Relaxed structures: P-3m1 Nd2O3(0001) on P-3m1 CaZn2P2(0001)

1 cell of Nd2O3(0001) on 1 of CaZn2P2(0001), with [1-210] along [11-20]; the film is strained by +4.2% and +4.2% in the plane and −6.3% along its normal. The learned potential PET-MAD placed the film on the substrate, for up to three pairs of terminations. DFT then relaxed up to 6 Å on each side of the interface, with the rest of the substrate held and the rest of the film rigid, and the same atoms of each slab alone.

The interface (4 Ca, 8 Nd, 12 O, 8 P and 8 Zn atoms), relaxed in r2SCAN+rVV10:
40
Lattice="4.0037 0 0 -2.0019 3.4673 0 0 0 61.44" pbc="T T F"
Zn 2 1.157 6.577
P -0.003 2.312 6.933
Ca 4.003 0 8.845
P 2.002 1.155 10.616
Zn 0 2.312 11.312
Zn 2.002 1.156 13.12
P 0 2.312 13.825
Ca 0 0 15.611
P 2.002 1.156 17.398
Zn 0 2.312 18.102
Zn 2.002 1.156 19.91
P 0 2.312 20.615
Ca 0 0 22.401
P 2.002 1.156 24.188
Zn 0 2.312 24.892
Zn 2.002 1.156 26.7
P 0.001 2.311 27.407
Ca 0.002 0 29.195
P 2.006 1.155 31.015
Zn 0.004 2.311 31.618
O 0.005 2.311 33.639
Nd 2.007 1.155 34.087
O -1.996 3.467 35.475
Nd 0.006 2.31 36.847
O 2.008 1.155 37.404
O 0.007 2.31 39.185
Nd 2.009 1.155 39.735
O -1.995 3.465 41.1
Nd 0.007 2.31 42.465
O 2.009 1.154 43.017
O 0.007 2.31 44.79
Nd 2.009 1.155 45.341
O -1.995 3.465 46.706
Nd 0.007 2.31 48.071
O 2.009 1.154 48.622
O 0.007 2.312 50.456
Nd 2.009 1.152 51.072
O 0.004 0.006 52.51
Nd 0.014 2.306 54.006
O 2.013 1.152 54.579

The strained slab of P-3m1 Nd2O3(0001) alone (8 Nd and 12 O atoms), relaxed in r2SCAN+rVV10:
20
Lattice="4.0037 0 0 -2.0019 3.4673 0 0 0 34.56" pbc="T T F"
O 0.02 2.312 6.915
Nd 2.022 1.156 7.444
O 0.02 0.001 8.853
Nd 0.02 2.312 10.215
O 2.022 1.157 10.774
O 0.02 2.313 12.561
Nd 2.022 1.157 13.112
O 0.02 0 14.476
Nd 0.02 2.313 15.842
O 2.021 1.157 16.393
O 0.02 2.313 18.167
Nd 2.022 1.157 18.718
O 0.02 0 20.082
Nd 0.02 2.313 21.447
O 2.021 1.157 21.999
O 0.019 2.314 23.832
Nd 2.022 1.155 24.449
O 0.016 0.008 25.887
Nd 0.027 2.308 27.382
O 2.026 1.155 27.955
